Relaxed crystal structures

LiZn2InSe4 (Pmn21), relaxed in HSE06:
{"group": "Pmn2_1", "cell": {"a": 8.212, "b": 7.126, "c": 6.732}, "sites": [["Zn", "4b", 0.2505, 0.1635, 0], ["In", "2a", 0, 0.3285, 0.5005], ["Li", "2a", 0, 0.6643, 0.001], ["Se", "2a", 0, 0.3256, 0.8869], ["Se", "2a", 0, 0.6745, 0.378], ["Se", "4b", 0.2433, 0.8403, 0.8682]]}

LiZn2InTe4 (Pmn21), relaxed in HSE06:
{"group": "Pmn2_1", "cell": {"a": 8.845, "b": 7.685, "c": 7.285}, "sites": [["Zn", "4b", 0.2507, 0.1632, 0], ["In", "2a", 0, 0.3276, 0.5004], ["Li", "2a", 0, 0.6629, 0.0017], ["Te", "2a", 0, 0.3242, 0.8859], ["Te", "2a", 0, 0.6743, 0.3782], ["Te", "4b", 0.2431, 0.8408, 0.867]]}

NaInSi2P4 (I-4), relaxed in HSE06:
{"group": "I-4", "cell": {"a": 5.829, "c": 10.211}, "sites": [["Na", "2a", 0, 0, 0], ["In", "2c", 0, 0.5, 0.25], ["Si", "2b", 0, 0, 0.5], ["Si", "2d", 0, 0.5, 0.75], ["P", "8g", 0.3032, 0.2531, 0.1246]]}

LiBe2InTe4 (I-4), relaxed in HSE06:
{"group": "I-4", "cell": {"a": 6.069, "c": 11.711}, "sites": [["Li", "2a", 0, 0, 0], ["In", "2c", 0, 0.5, 0.25], ["Be", "2b", 0, 0, 0.5], ["Be", "2d", 0, 0.5, 0.75], ["Te", "8g", 0.2921, 0.2426, 0.1202]]}

LiBe2InSe4 (I-4), relaxed in HSE06:
{"group": "I-4", "cell": {"a": 5.588, "c": 10.728}, "sites": [["Li", "2a", 0, 0, 0], ["In", "2c", 0, 0.5, 0.25], ["Be", "2b", 0, 0, 0.5], ["Be", "2d", 0, 0.5, 0.75], ["Se", "8g", 0.2959, 0.2421, 0.12]]}

CuBe2InSe4 (I-4), relaxed in HSE06:
{"group": "I-4", "cell": {"a": 5.526, "c": 10.762}, "sites": [["Cu", "2a", 0, 0, 0], ["In", "2c", 0, 0.5, 0.25], ["Be", "2b", 0, 0, 0.5], ["Be", "2d", 0, 0.5, 0.75], ["Se", "8g", 0.2923, 0.238, 0.1186]]}

AgBe2InSe4 (I-4), relaxed in HSE06:
{"group": "I-4", "cell": {"a": 5.667, "c": 10.843}, "sites": [["Ag", "2a", 0, 0, 0], ["In", "2c", 0, 0.5, 0.25], ["Be", "2b", 0, 0, 0.5], ["Be", "2d", 0, 0.5, 0.75], ["Se", "8g", 0.3055, 0.2517, 0.1246]]}

LiBe2InTe4 (Pc), relaxed in HSE06:
{"group": "Pn", "cell": {"a": 6.973, "b": 7.282, "c": 8.517, "beta": 89.83}, "sites": [["Li", "2a", 0.992, 0.8375, 0.624], ["In", "2a", 0.4928, 0.6617, 0.3784], ["Be", "2a", -0.0097, 0.8204, 0.1267], ["Be", "2a", 0.4919, 0.6721, 0.8748], ["Te", "2a", 0.3429, 0.8183, 0.1037], ["Te", "2a", 0.8441, 0.6936, 0.8914], ["Te", "2a", 0.3809, 0.8573, 0.6494], ["Te", "2a", 0.8945, 0.6499, 0.3603]]}

LiBe2InTe4 (Pmn21), relaxed in HSE06:
{"group": "Pmn2_1", "cell": {"a": 8.356, "b": 7.437, "c": 6.98}, "sites": [["Be", "4b", 0.2501, 0.1562, 0], ["In", "2a", 0, 0.3278, 0.5017], ["Li", "2a", 0, 0.665, 0.0025], ["Te", "2a", 0, 0.3114, 0.9035], ["Te", "2a", 0, 0.6905, 0.3899], ["Te", "4b", 0.2401, 0.8593, 0.8525]]}
